Relaxed structures: amorphous SiO2/HfO2 with an oxide layer of 75% Ca and 25% Al

Each slab has the added oxide between SiO2 below and HfO2 above. Learned potentials melted, quenched and relaxed it. DFT then relaxed only its middle, for up to 12 steps.

A slab (Al2Ca6Hf24O105Si24), relaxed in r2SCAN:
161
Lattice="10.5 0 0 0 10.5 0 0 0 28" pbc="T T F"
O 5.556 5.339 5.056
O 2.915 6.08 5.083
O 3.831 10.454 5.095
O 4.749 7.971 5.176
O 6.627 9.704 5.199
O 1.243 9.675 5.33
O 7.293 3.114 5.608
Si 4.431 6.442 5.561
O 9.223 9.119 5.598
Si 5.069 9.499 5.635
O 1.045 4.351 5.717
O 0.517 7.113 5.715
Si 2.395 0.167 5.893
O 1.891 1.73 5.948
O 9.864 2.401 6.019
Si 1.555 5.878 5.972
Si 6.113 4.17 6.054
Si 0.204 8.68 6.106
Si 7.862 9.688 6.276
Si 0.844 2.901 6.453
O 4.822 3.277 6.527
Si 8.362 2.306 6.585
O 8.015 0.734 6.764
O 4.457 6.346 7.175
O 5.171 9.845 7.234
O 6.718 4.893 7.393
O 2.683 10.059 7.38
O 7.599 8.615 7.491
O 1.917 5.953 7.553
O 0.293 8.938 7.713
Si 4.509 2.993 8.106
O 8.348 3.036 8.056
O 0.941 3.118 8.066
Si 3.371 5.82 8.238
Si 4.021 10.445 8.216
O 3.85 1.557 8.305
Si 7.117 3.914 8.637
O 3.652 4.265 8.656
O 10.275 0.787 8.907
O 5.886 2.913 8.943
Si 7.646 8.833 9.132
Si 0.045 9.691 9.083
Si 0.473 2.236 9.434
O 3.383 6.763 9.538
O 9.279 8.797 9.594
O 4.25 9.833 9.669
O 6.961 7.613 9.828
O 7.283 10.279 9.852
O 7.332 4.73 10.013
O 1.343 9.493 10.074
O 1.813 1.57 10.2
Ca 8.809 6.624 10.525
O 10.202 3.004 10.573
Si 1.647 0.236 11.091
Si 3.821 6.705 11.073
Si 4.446 9.657 11.243
O 4.994 5.624 11.272
Si 6.513 4.976 11.466
Si 7.375 10.334 11.499
O 4.137 8.154 11.668
O 3.192 0.121 11.872
O 5.783 10.148 11.932
O 2.605 6.114 11.989
O 10.394 6.779 12.049
O 0.536 0.133 12.226
O 7.777 1.253 12.165
O 6.071 3.63 12.214
O 7.521 5.912 12.232
O 8.321 9.198 12.156
Ca 10.258 2.219 12.795
Si 1.275 6.622 12.847
Ca 3.753 4.036 12.868
O 2.217 2.337 13.002
Si 3.243 1.19 13.387
Hf 9.899 9.121 13.384
O 4.714 1.818 13.536
O 1.446 8.141 13.453
Hf 6.771 2.239 13.613
Ca 9.073 5.708 13.749
O 1.094 5.38 13.88
O 8.531 3.297 13.983
O 2.957 0.113 14.499
O 9.612 0.129 14.555
O 9.392 7.722 14.671
O 6.237 3.841 15.12
O 3.469 4.45 15.147
Hf 2.376 8.827 15.24
O 7.118 1.099 15.294
O 3.565 7.285 15.306
Al 1.645 4.747 15.457
O 0.732 3.316 15.878
Al 8.614 0.333 16.009
Hf 8.27 3.641 15.986
Si 4.859 4.16 15.987
O 8.87 5.445 15.997
O 0.797 8.722 16.356
Ca 5.143 0.462 16.593
O 0.986 5.983 16.559
Hf 9.706 7.374 16.722
O 9.167 1.935 16.828
O 4.619 2.764 16.781
O 5.278 5.532 16.836
O 6.004 8.895 16.817
O 8.716 9.271 16.93
O 3.44 9.37 16.88
Hf 4.424 7.617 17.082
Hf 0.732 2.539 17.744
O 2.273 1.302 17.877
O 7.529 3.755 17.922
O 7.998 6.987 18.014
O 2.262 3.946 18.237
O 7.369 0.462 18.316
Hf 7.199 8.897 18.336
Ca 1.667 9.533 18.334
O 2.96 7.169 18.375
Hf 6.57 5.522 18.492
Hf 1.548 5.887 18.489
Hf 3.78 2.451 18.595
Hf 8.367 2.024 18.822
O 0.11 7.348 18.752
O 4.79 0.772 18.918
O 10.174 0.92 18.913
O 10.155 3.799 18.919
O 5.607 7.402 18.888
O 5.115 4.092 19.044
O 1.305 2.273 20.56
O 6.555 2.273 20.558
O 1.306 5.773 20.562
O 6.556 5.775 20.56
O 1.309 9.268 20.565
O 6.557 9.271 20.561
O 4.029 2.281 20.754
O 9.278 2.272 20.753
O 4.027 5.784 20.756
O 9.279 5.776 20.756
O 4.029 9.278 20.756
O 9.28 9.273 20.756
Hf 5.144 0.529 21.042
Hf 10.394 0.523 21.043
Hf 5.143 4.032 21.042
Hf 10.393 4.024 21.043
Hf 5.146 7.53 21.044
Hf 10.398 7.524 21.048
Hf 2.558 2.279 22.144
Hf 7.806 2.272 22.143
Hf 2.558 5.78 22.148
Hf 7.809 5.774 22.145
Hf 2.561 9.277 22.149
Hf 7.809 9.273 22.145
O 1.263 0.529 22.518
O 6.511 0.527 22.517
O 1.262 4.029 22.518
O 6.512 4.028 22.516
O 1.267 7.524 22.523
O 6.516 7.525 22.518
O 3.704 0.531 22.567
O 8.954 0.523 22.567
O 3.704 4.031 22.568
O 8.953 4.021 22.566
O 3.71 7.532 22.575
O 8.958 7.525 22.573

A slab (Al2Ca6Hf24O105Si24), relaxed in r2SCAN:
161
Lattice="10.5 0 0 0 10.5 0 0 0 28" pbc="T T F"
O 7.792 6.409 5.058
O 9.318 0.576 5.171
O 4.4 3.028 5.248
O 6.5 4.325 5.21
O 5.131 6.697 5.166
O 0.735 9.336 5.195
O 9.634 3.344 5.341
O 1.735 3.892 5.433
O 7.236 1.981 5.496
O 10.344 5.91 5.549
O 2.828 7.731 5.455
Si 6.416 5.857 5.632
Si 8.843 1.992 5.831
Si 5.953 2.95 5.812
O 9.013 8.357 5.811
Si 9.833 9.723 5.907
Si 0.259 4.372 5.952
Si 9.035 6.769 6.013
Si 2.049 9.017 6.053
Si 3.193 3.701 6.161
O 2.794 10.474 6.16
Si 3.943 6.858 6.268
O 3.531 5.275 6.642
O 3.059 2.506 7.283
O 6.294 5.914 7.261
O 9.304 1.963 7.4
O 5.747 2.725 7.401
Si 2.815 0.906 7.513
O 4.352 7.884 7.504
O 1.593 8.544 7.535
O 9.842 10.011 7.508
O 0.318 4.396 7.579
O 8.743 6.346 7.586
Si 10.226 0.905 8.234
O 1.346 0.961 8.204
O 3.918 0.04 8.398
Si 7.461 5.685 8.364
O 7.516 4.09 8.681
Si 4.307 8.947 8.735
Si 6.441 2.916 8.842
O 1.267 6.442 8.986
Si 1.606 8.011 9.05
Si 0.512 5.02 9.051
O 5.752 8.874 9.376
O 7.103 1.598 9.572
O 7.104 6.562 9.661
O 3.068 8.405 9.678
O 8.35 8.888 9.662
O 9.851 0.613 9.804
O 1.5 4.023 9.885
O 0.52 8.77 9.93
O 9.65 5.107 9.979
O 5.401 3.14 10.115
Si 6.981 8.127 10.179
Si 9.654 9.551 10.309
Si 6.094 1.822 10.873
O 5.089 0.648 11.188
Si 1.687 4.19 11.487
Si 9.396 5.151 11.61
O 6.794 8.276 11.719
Ca 3.052 0.918 11.777
O 2.3 5.645 11.866
O 9.654 9.41 11.937
O 9.392 6.696 12.039
O 2.316 2.924 12.212
O 0.178 4.308 12.197
O 6.868 2.118 12.29
O 8.143 4.368 12.287
Si 9.876 8.053 12.838
Ca 6.085 9.906 12.908
O 1.012 7.762 13.032
Si 2.102 6.527 13.237
Si 7.733 3.122 13.272
O 3.568 7.089 13.566
O 4.058 0.659 13.809
O 8.999 2.4 13.961
Ca 1.116 3.431 14.238
O 9.214 8.202 14.276
O 6.691 3.522 14.512
O 1.582 5.633 14.505
O 5.963 8.371 14.531
O 6.818 0.614 14.834
O 0.697 1.273 14.825
Hf 5.347 1.8 15.107
O 3.27 2.65 15.192
Hf 4.43 7.667 15.222
Hf 2.583 0.759 15.277
Al 9.452 1.441 15.382
O 3.146 9.19 15.476
Ca 10.376 6.751 15.551
O 9.204 4.808 15.821
Ca 7.548 9.17 15.867
O 9.292 0.031 16.406
Hf 7.185 4.282 16.518
O 4.355 0.706 16.677
O 5.689 5.658 16.84
O 8.74 2.495 16.866
O 5.69 2.871 16.893
Ca 3.505 4.03 17.017
O 1.658 0.217 17.144
O 1.324 3.08 17.107
O 9.062 7.927 17.066
O 4.918 8.23 17.188
O 1.604 8.096 17.411
Hf 10.145 4.085 17.535
Hf 3.294 9.41 17.623
Hf 10.484 9.397 17.613
O 8.192 4.976 18.159
O 0.324 5.83 18.207
O 6.829 0.285 18.3
O 3.212 5.812 18.277
Hf 5.202 1.508 18.568
Hf 5.013 6.791 18.561
Hf 8.433 1.386 18.653
Hf 1.658 1.668 18.673
Hf 8.735 6.836 18.707
Al 1.79 6.824 18.774
O 10.28 0.376 18.911
O 3.425 0.327 19.015
O 3.399 2.822 18.994
O 6.896 7.588 19.059
O 6.895 2.689 19.179
O 10.296 2.875 19.167
O 3.38 8.055 19.198
O 10.303 8.13 19.237
O 1.627 1.601 20.781
O 5.124 1.602 20.781
O 8.625 1.603 20.783
O 1.627 6.853 20.773
O 5.128 6.854 20.773
O 8.629 6.854 20.775
O 1.627 4.128 20.971
O 5.124 4.128 20.968
O 8.626 4.13 20.971
O 1.627 9.38 20.971
O 5.132 9.381 20.97
O 8.63 9.382 20.967
Hf 3.375 3.011 21.263
Hf 6.874 3.014 21.26
Hf 10.375 3.013 21.262
Hf 3.379 8.265 21.254
Hf 6.88 8.265 21.254
Hf 10.377 8.264 21.256
Hf 1.627 0.348 22.365
Hf 5.13 0.348 22.364
Hf 8.629 0.349 22.364
Hf 1.628 5.601 22.358
Hf 5.126 5.601 22.356
Hf 8.627 5.601 22.358
O 3.375 1.641 22.739
O 6.872 1.646 22.737
O 10.379 1.644 22.737
O 3.376 6.894 22.726
O 6.877 6.896 22.728
O 10.38 6.894 22.73
O 3.377 4.451 22.788
O 6.875 4.455 22.782
O 10.376 4.453 22.786
O 3.38 9.699 22.784
O 6.882 9.702 22.786
O 10.375 9.7 22.789

A slab (Al2Ca6Hf24O105Si24), relaxed in r2SCAN:
161
Lattice="10.5 0 0 0 10.5 0 0 0 29" pbc="T T F"
O 3.676 7.601 5.443
O 3.082 10.198 5.576
O 2.122 2.226 5.739
O 2.661 4.949 5.733
O 5.307 5.463 5.658
O 0.123 4.007 5.934
O 5.762 9.239 5.949
Si 3.829 6.07 6.04
Si 4.127 9.036 6.122
O 0.396 0.261 6.167
O 7.866 4.524 6.191
O 7.292 7.121 6.183
O 8.358 9.813 6.246
Si 1.979 0.696 6.315
O 8.884 2.026 6.292
Si 1.704 3.715 6.296
Si 6.698 5.622 6.538
Si 9.169 3.607 6.617
Si 7.172 8.71 6.615
Si 9.377 0.523 6.745
O 3.804 6.419 7.622
O 4.008 9.13 7.738
O 2.336 0.606 7.91
O 1.901 3.538 7.898
O 6.119 5.39 8.09
O 9.402 3.874 8.202
O 7.287 8.563 8.249
O 9.405 0.626 8.371
O 8.967 6.445 8.485
Si 3.455 10.267 8.734
Si 4.685 5.792 8.813
Si 9.754 5.168 9.107
O 0.86 5.498 9.159
Si 8.414 7.812 9.16
O 4.608 0.813 9.256
Si 2.031 4.326 9.274
O 9.778 8.772 9.263
O 3.597 4.704 9.428
Si 9.94 10.337 9.675
O 0.786 0.702 10.035
O 2.915 9.52 10.082
O 4.996 6.637 10.163
O 6.839 0.138 10.44
O 1.672 3.278 10.488
Si 5.407 0.861 10.62
O 9.273 5.136 10.617
O 7.887 7.605 10.674
Si 0.65 2.056 10.92
O 9.639 2.619 10.866
O 5.639 2.392 11.081
O 9.254 10.419 11.155
Si 3.404 9.464 11.637
Si 7.779 0.027 11.749
Si 9.237 3.97 11.724
Si 4.705 6.636 11.801
O 4.649 10.497 11.759
O 7.648 3.915 12.07
O 3.757 7.965 12.071
Si 6.608 2.742 12.325
Si 7.625 7.584 12.294
O 0.996 1.719 12.448
O 6.147 6.941 12.532
O 4.054 5.409 12.553
O 7.484 1.36 12.656
O 7.517 9.232 12.68
O 2.334 9.988 12.746
O 10.219 4.171 12.926
Ca 2.111 4.304 13.152
Si 2.054 0.965 13.404
O 8.658 7.024 13.362
O 3.269 2.011 13.458
O 5.833 3.105 13.664
Al 4.565 2.237 14.583
O 1.461 5.691 14.585
Ca 9.099 9.002 14.593
O 9.407 0.745 14.866
O 1.494 0.768 14.883
Ca 9.853 5.212 14.872
O 5.496 0.837 14.952
Ca 5.729 5.081 14.958
Ca 2.315 7.587 14.96
Ca 7.566 1.842 15.113
O 7.628 4.055 15.631
Si 0.167 1.302 15.692
O 4.285 3.485 15.744
O 0.367 8.429 15.718
O 4.247 8.714 15.706
Al 5.586 9.793 15.675
O 7.24 9.18 15.822
O 0.138 2.926 15.903
O 0.244 0.627 17.173
O 5.744 5.048 17.425
O 2.392 7.54 17.384
O 2.367 2.383 17.518
O 9.457 4.977 17.494
Hf 0.759 8.962 17.538
O 5.61 10.24 17.484
Hf 7.56 3.872 17.606
O 2.302 4.836 17.632
O 2.493 10.092 17.595
O 5.769 7.672 17.662
Hf 0.696 3.544 17.812
Hf 4.062 3.566 17.797
Hf 3.988 8.722 17.828
O 8.641 2.219 17.94
O 6.001 2.512 17.866
Hf 7.333 8.961 17.863
O 9.248 9.373 17.897
O 0.434 7.364 18.908
Hf 9.497 0.725 18.959
Hf 2.256 0.997 19.032
Hf 2.267 6.247 19.033
O 7.749 7.333 19.047
Hf 5.61 0.975 19.119
Hf 9.38 6.146 19.148
Hf 5.769 6.232 19.073
O 3.985 2.133 19.34
O 0.518 2.167 19.291
O 3.991 7.335 19.367
O 7.472 10.397 19.434
O 4.136 4.839 19.504
O 7.554 4.816 19.496
O 0.579 4.868 19.568
O 0.679 10.086 19.555
O 4.116 10.076 19.552
O 2.329 0.766 21.194
O 5.83 0.769 21.188
O 9.32 0.768 21.19
O 2.332 6.018 21.198
O 5.834 6.02 21.2
O 9.323 6.019 21.202
O 2.334 3.489 21.387
O 5.831 3.492 21.392
O 9.329 3.492 21.39
O 2.333 8.739 21.389
O 5.835 8.738 21.392
O 9.332 8.738 21.389
Hf 0.582 4.605 21.679
Hf 4.083 4.605 21.68
Hf 7.58 4.609 21.683
Hf 0.581 9.854 21.675
Hf 4.085 9.853 21.673
Hf 7.582 9.854 21.674
Hf 2.332 2.016 22.777
Hf 5.83 2.014 22.776
Hf 9.328 2.018 22.776
Hf 2.333 7.268 22.781
Hf 5.834 7.267 22.786
Hf 9.331 7.269 22.785
O 0.574 0.721 23.146
O 4.084 0.719 23.146
O 7.577 0.722 23.148
O 0.583 3.162 23.199
O 4.079 3.161 23.206
O 7.58 3.163 23.206
O 0.583 5.971 23.153
O 4.082 5.971 23.155
O 7.579 5.972 23.164
O 0.583 8.414 23.204
O 4.083 8.413 23.204
O 7.585 8.416 23.208

A slab (Al2Ca6Hf24O105Si24), relaxed in r2SCAN:
161
Lattice="10.5 0 0 0 10.5 0 0 0 29" pbc="T T F"
O 2.317 4.683 5.381
O 10.159 4.002 5.544
O 4.77 3.497 5.575
O 4.715 6.122 5.652
O 7.372 3.883 5.934
Si 3.841 4.795 5.974
O 1.594 2.268 6.155
Si 1.159 3.825 6.17
O 6.919 7.622 6.186
O 6.469 1.469 6.407
O 2.811 0.039 6.528
Si 6.066 3.047 6.458
Si 8.874 3.632 6.495
O 8.157 9.908 6.528
Si 5.41 7.195 6.662
O 4.389 8.449 6.73
O 8.982 2.022 6.789
O 9.612 7.793 6.942
Si 7.846 0.887 7.085
Si 8.081 8.376 7.07
Si 2.26 1.358 7.304
Si 3.17 9.232 7.421
O 3.602 4.779 7.573
O 1.856 8.238 7.588
O 1.033 4.197 7.757
O 8.996 4.578 7.818
O 5.712 3.369 8.03
O 3.384 2.216 8.116
Si 0.318 7.854 8.063
O 5.585 6.609 8.177
O 1.217 0.791 8.407
Si 4.162 3.597 8.515
O 7.567 8.204 8.629
O 7.768 0.681 8.67
Si 10.361 4.846 8.671
O 0.245 6.421 8.837
O 3.718 9.927 8.797
O 10.392 9.069 9.039
Si 6.704 6.953 9.307
Si 0.799 10.472 9.733
O 7.31 5.494 9.773
O 3.964 3.846 10.042
Si 6.889 1.144 10.093
O 5.241 0.811 10.218
O 10.247 4.378 10.189
O 7.153 2.758 10.3
Si 3.897 10.324 10.314
O 2.336 0.296 10.641
O 6.141 7.629 10.653
O 10.335 0.39 10.893
Si 7.161 4.286 10.878
O 3.897 6.263 10.971
O 4.06 9.008 11.241
Si 4.193 4.707 11.386
O 7.399 0.376 11.468
Si 9.845 5.327 11.488
O 9.62 6.876 11.48
Si 4.75 7.565 11.499
O 5.808 4.532 11.749
Ca 9.306 9.099 11.82
O 8.431 4.487 11.921
Ca 1.697 2.058 12.413
O 3.382 3.954 12.508
O 0.529 4.816 12.518
O 4.962 7.298 13.039
Si 7.041 0.564 13.132
O 5.624 10.253 13.455
O 3.405 1.162 13.649
O 10.352 1.913 13.608
O 6.916 2.116 13.588
O 0.505 9.534 13.748
O 1.698 7.024 13.78
O 8.379 10.376 13.775
Ca 8.892 3.404 13.935
Si 1.005 5.499 13.932
Ca 4.816 3.057 13.996
Si 4.204 10.461 14.345
Al 10.011 0.416 14.416
Si 1.468 8.504 14.534
O 3.074 9.089 14.561
O 1.932 4.452 14.713
O 10.069 5.631 14.674
Hf 4.251 7.014 14.869
O 4.831 5.111 15.245
O 8.382 7.843 15.43
O 4.778 0.406 15.792
O 5.423 8.208 15.759
Al 9.674 6.815 15.889
O 0.6 8.1 15.921
O 10.344 0.74 16.112
O 2.878 6.54 16.203
Hf 3.07 4.566 16.385
O 4.421 2.983 16.717
Hf 7.069 8.39 16.706
Hf 5.595 1.387 17.313
O 9.381 5.779 17.29
Ca 5.907 4.803 17.391
O 1.634 3.397 17.454
O 6.997 2.86 17.62
O 1.907 10.145 17.65
O 7.02 10.268 17.575
O 6.819 6.744 17.724
Hf 0.629 1.406 17.801
Hf 0.523 8.694 18.025
O 1.152 6.702 18.174
O 3.846 5.19 18.303
O 9.029 8.251 18.258
O 9.792 2.833 18.398
Hf 0.273 4.766 18.41
O 9.998 10.487 18.781
O 4.453 1.021 18.853
O 3.97 8.329 19.011
Hf 8.105 6.574 19.24
Ca 3.253 3.092 19.269
Hf 8.057 3.206 19.33
Hf 2.877 6.684 19.253
Hf 3.094 10.099 19.325
Hf 8.118 10.054 19.311
O 1.778 1.332 19.67
O 6.842 4.861 19.67
O 9.346 4.971 19.746
O 7.274 1.365 19.812
O 1.528 8.551 19.798
O 1.714 4.891 19.853
O 7.135 8.365 19.868
O 2.912 3.139 21.441
O 8.163 3.136 21.444
O 2.907 6.647 21.439
O 8.159 6.636 21.443
O 2.914 10.138 21.436
O 8.165 10.131 21.444
O 0.386 3.14 21.632
O 5.639 3.138 21.638
O 0.383 6.64 21.632
O 5.634 6.638 21.635
O 0.388 10.139 21.631
O 5.639 10.137 21.637
Hf 1.504 1.389 21.922
Hf 6.754 1.387 21.93
Hf 1.501 4.891 21.923
Hf 6.751 4.89 21.929
Hf 1.503 8.389 21.921
Hf 6.752 8.387 21.928
Hf 4.167 3.137 23.025
Hf 9.419 3.136 23.025
Hf 4.164 6.639 23.023
Hf 9.417 6.638 23.025
Hf 4.167 10.136 23.022
Hf 9.422 10.135 23.024
O 0.068 1.386 23.445
O 2.875 1.39 23.393
O 8.128 1.389 23.399
O 0.066 4.888 23.448
O 2.872 4.893 23.394
O 8.125 4.89 23.398
O 0.068 8.388 23.448
O 2.874 8.394 23.394
O 8.125 8.387 23.401
O 5.316 1.387 23.451
O 5.312 4.888 23.451
O 5.315 8.386 23.45

A slab (Al2Ca6Hf24O105Si24), relaxed in r2SCAN:
161
Lattice="10.5 0 0 0 10.5 0 0 0 29" pbc="T T F"
O 1.498 8.148 5.345
O 9.318 9.075 5.447
O 4.139 8.991 5.475
O 6.758 9.815 5.715
O 3.448 6.298 5.765
Si 2.994 7.885 5.948
Si 0.307 8.926 6.136
O 0.81 10.486 6.24
Si 5.265 9.789 6.401
Si 8.231 9.89 6.373
O 5.073 0.924 6.576
O 8.931 0.849 6.765
O 4.364 3.748 6.806
O 0.397 2.699 7.018
Si 3.603 5.219 7.026
Si 0.012 1.104 7.128
Si 4.455 2.186 7.413
O 2.082 4.79 7.457
O 2.952 1.601 7.611
O 2.825 8.132 7.556
O 10.45 8.149 7.555
O 5.263 8.869 7.779
O 8.076 9.159 7.806
Si 1.056 3.74 8.126
O 4.382 6.175 8.134
O 8.307 6.559 8.226
Si 4.171 7.804 8.415
Si 9.045 8.014 8.384
O 0.596 0.721 8.626
O 5.297 2.321 8.812
Si 2.056 1.378 8.944
O 6.665 4.502 8.927
O 10.365 4.466 8.933
O 1.784 2.913 9.364
Si 7.597 5.731 9.478
Si 5.602 3.577 9.778
O 2.816 0.325 9.896
O 9.361 8.4 9.894
O 3.949 8.34 9.971
O 4.339 4.338 10.273
O 6.754 6.858 10.342
O 5.393 0.13 10.357
Si 9.922 4.078 10.472
O 8.585 5.004 10.568
Si 3.958 9.919 10.598
O 9.713 2.47 10.794
O 7.821 0.717 11.116
O 6.185 2.732 11.09
Si 6.298 1.112 11.274
Ca 3.854 6.079 11.308
O 0.525 4.617 11.507
Si 9.681 8.616 11.452
Si 9.226 1.207 11.747
O 0.601 7.817 11.664
O 9.962 10.234 11.778
Si 6.813 7.405 11.918
O 8.389 7.88 12.191
O 3.615 10.067 12.177
O 5.848 8.601 12.412
O 5.88 6.198 12.662
O 5.807 0.958 12.83
O 2.832 4.373 12.777
O 3.057 7.447 12.931
Si 1.266 4.589 12.953
Si 1.447 7.555 13.046
O 9.102 1.863 13.248
Si 4.56 0.074 13.4
Ca 4.69 3.3 13.449
O 0.985 6.075 13.628
O 0.4 3.643 13.978
O 0.848 8.672 13.984
Hf 4.979 7.463 14.12
O 3.836 1.24 14.302
Si 9.399 3.07 14.329
O 8.296 4.215 14.491
O 4.698 9.494 14.632
O 6.645 7.198 15.058
O 5.439 4.187 15.446
Al 0.867 9.466 15.451
O 4.001 6.408 15.598
O 1.503 0.682 15.782
Hf 7.632 5.678 15.833
O 9.548 2.42 15.852
O 2.685 4.128 15.852
Ca 0.933 5.622 15.949
Hf 3.47 0.196 16.041
O 9.76 9.912 15.957
Si 4.097 4.856 16.098
O 9.349 6.45 16.108
O 2.383 8.832 16.134
Al 10.351 0.964 16.426
O 3.986 1.52 17.392
O 7.715 4.363 17.576
Ca 9.13 8.237 17.552
O 4.306 4.558 17.734
O 7.029 6.73 17.679
Ca 5.907 2.854 17.812
O 0.386 4.294 17.797
O 4.195 9.547 17.791
Ca 2.309 3.039 17.897
Hf 9.232 3.144 18.03
O 7.233 9.428 17.976
O 0.123 1.558 18.077
O 1.26 6.707 18.088
Hf 2.38 8.324 18.085
O 0.668 9.393 18.05
O 7.936 1.688 18.274
Hf 5.742 8.128 18.419
O 3.91 7.101 18.562
Hf 4.065 0.428 19.439
Hf 0.438 5.491 19.424
Hf 7.536 5.614 19.401
O 9.271 6.64 19.41
Hf 0.698 0.185 19.514
Hf 7.401 0.209 19.47
O 2.344 1.437 19.572
O 5.71 1.439 19.564
Hf 4.276 5.433 19.559
O 9.274 4.052 19.879
O 5.906 4.23 19.894
O 2.362 4.578 19.885
O 5.957 6.782 19.932
O 2.396 9.36 19.93
O 5.701 9.435 20.009
O 9.296 9.94 19.951
O 0.577 0.172 21.618
O 4.062 0.165 21.612
O 7.582 0.167 21.617
O 0.579 5.421 21.613
O 4.079 5.417 21.616
O 7.56 5.42 21.617
O 0.573 2.898 21.815
O 4.072 2.888 21.799
O 7.567 2.894 21.805
O 0.577 8.144 21.805
O 4.075 8.14 21.807
O 7.579 8.144 21.815
Hf 2.325 4.011 22.096
Hf 5.817 4.014 22.1
Hf 9.32 4.009 22.098
Hf 2.326 9.262 22.098
Hf 5.825 9.255 22.096
Hf 9.329 9.263 22.104
Hf 0.574 1.426 23.201
Hf 4.069 1.425 23.194
Hf 7.57 1.428 23.196
Hf 0.577 6.678 23.195
Hf 4.074 6.674 23.2
Hf 7.574 6.673 23.202
O 2.321 0.134 23.573
O 5.82 0.134 23.56
O 9.327 0.135 23.575
O 2.327 2.576 23.624
O 5.817 2.574 23.624
O 9.316 2.575 23.623
O 2.327 5.384 23.567
O 5.82 5.382 23.578
O 9.322 5.384 23.564
O 2.325 7.826 23.626
O 5.824 7.824 23.627
O 9.329 7.824 23.627

A slab (Al2Ca6Hf24O105Si24), relaxed in r2SCAN:
161
Lattice="10.5 0 0 0 10.5 0 0 0 29" pbc="T T F"
O 9.98 6.447 5.361
O 8.835 9.25 5.382
O 1.002 4.284 5.707
O 8.344 1.584 5.788
Si 9.176 7.733 5.999
O 3.7 4.014 6.125
O 8.813 4.104 6.103
O 4.013 0.08 6.163
O 2.123 1.965 6.228
Si 10.143 5.045 6.201
O 7.734 7.048 6.192
O 5.351 8.254 6.155
Si 8.335 0.041 6.311
O 6.27 3.27 6.373
Si 2.203 3.553 6.533
Si 7.845 2.907 6.624
O 1.362 9.98 6.587
O 6.756 10.362 6.65
O 5.545 5.747 6.743
Si 2.582 0.539 6.815
Si 5.262 9.753 6.779
Si 5.084 4.227 6.941
Si 6.294 7.138 6.872
O 10.095 8.07 7.296
O 9.394 0.018 7.566
Si 0.196 9.522 7.652
O 10.331 5.324 7.804
O 1.98 3.914 8.121
O 7.871 2.614 8.239
O 2.798 0.661 8.414
O 6.611 7.559 8.42
O 4.989 9.603 8.366
O 4.756 4.007 8.51
Si 0.583 4.335 8.85
O 10.26 2.956 9.023
O 0.914 9.46 9.1
Si 5.924 8.716 9.357
Si 8.73 2.796 9.552
Si 2.084 10.407 9.702
O 6.919 9.842 9.953
Si 4.769 4.248 10.095
O 3.608 5.372 10.121
O 0.957 5.139 10.241
O 8.603 4.214 10.358
O 8.427 1.568 10.525
O 5.115 7.933 10.514
O 3.09 9.441 10.467
O 6.151 4.873 10.673
O 1.39 0.806 10.879
O 4.341 2.987 10.996
Si 7.725 0.184 11.083
Si 2.36 5.557 11.084
O 7.932 6.808 11.115
Si 7.607 5.215 11.276
Si 3.801 8.324 11.382
O 8.941 9.695 11.473
O 0.264 7.482 11.613
Al 9.088 7.977 11.61
O 2.783 7.043 11.697
O 2.261 4.389 12.225
Ca 10.194 3.856 12.276
O 6.923 0.526 12.428
Si 1.404 0.675 12.529
Al 3.434 3.049 12.479
O 8.094 4.832 12.759
O 4.193 8.963 12.793
O 2.834 1.405 12.913
O 0.219 1.619 13.141
Si 0.495 8.082 13.101
O 1.214 9.587 13.068
Ca 4.947 0.442 13.525
O 9.393 8.161 13.511
O 5.267 6.014 13.782
O 4.502 3.366 13.857
Ca 8.53 10.37 13.981
O 1.248 7 14.096
Ca 7.459 6.697 14.182
O 0.558 4.203 14.35
Ca 3.671 7.587 14.413
Si 4.565 4.821 14.582
O 3.003 5.336 14.784
O 6.939 8.968 14.816
Si 1.391 5.501 14.86
O 8.755 1.929 15.13
Hf 0.103 2.313 15.267
O 1.161 0.711 15.676
O 8.371 5.534 15.834
O 4.902 10.45 15.754
Ca 7.254 3.49 15.986
Si 5.885 9.136 16.019
O 5.215 4.758 16.083
O 4.981 7.782 16.218
O 1.046 5.675 16.382
O 0.289 2.539 17.315
O 6.492 9.682 17.439
Hf 1.658 0.819 17.592
O 3.382 2.018 17.649
O 6.383 2.042 17.58
Hf 5.195 6.064 17.727
Hf 8.581 6.135 17.669
O 6.872 7.199 17.772
O 10.166 7.498 17.779
Hf 4.967 0.598 17.911
O 3.12 9.886 17.916
O 3.231 6.775 17.954
O 7.22 4.642 18.092
Hf 1.246 6.153 18.256
O 0.497 10.196 18.608
O 9.952 5.001 18.654
O 4.835 4.449 18.967
Hf 6.673 3.124 19.208
Hf 10.41 3.172 19.222
O 1.796 4.474 19.203
Hf 3.325 3.192 19.3
Hf 3.446 8.415 19.269
Hf 6.826 8.639 19.282
Hf 9.991 8.751 19.375
O 8.365 9.825 19.44
O 5.064 9.759 19.498
O 1.566 1.943 19.694
O 8.564 2.434 19.658
O 5.085 7.206 19.679
O 4.993 1.921 19.77
O 8.456 7.227 19.791
O 1.517 7.581 19.756
O 3.275 3.191 21.402
O 6.779 3.196 21.404
O 10.276 3.192 21.399
O 3.29 8.445 21.41
O 6.785 8.446 21.414
O 10.281 8.442 21.411
O 3.281 0.669 21.599
O 6.781 0.672 21.606
O 10.281 0.668 21.593
O 3.281 5.921 21.597
O 6.781 5.922 21.604
O 10.281 5.921 21.597
Hf 1.53 1.786 21.884
Hf 5.03 1.787 21.89
Hf 8.532 1.787 21.887
Hf 1.532 7.037 21.892
Hf 5.033 7.038 21.896
Hf 8.533 7.041 21.897
Hf 3.277 4.451 22.983
Hf 6.779 4.452 22.988
Hf 10.279 4.45 22.982
Hf 3.282 9.703 22.991
Hf 6.783 9.704 22.995
Hf 10.283 9.705 22.989
O 1.529 0.355 23.415
O 5.029 0.354 23.42
O 8.536 0.355 23.417
O 1.528 3.162 23.352
O 5.028 3.161 23.358
O 8.53 3.163 23.356
O 1.53 5.601 23.413
O 5.027 5.601 23.419
O 8.532 5.602 23.417
O 1.535 8.412 23.361
O 5.033 8.415 23.366
O 8.533 8.414 23.369
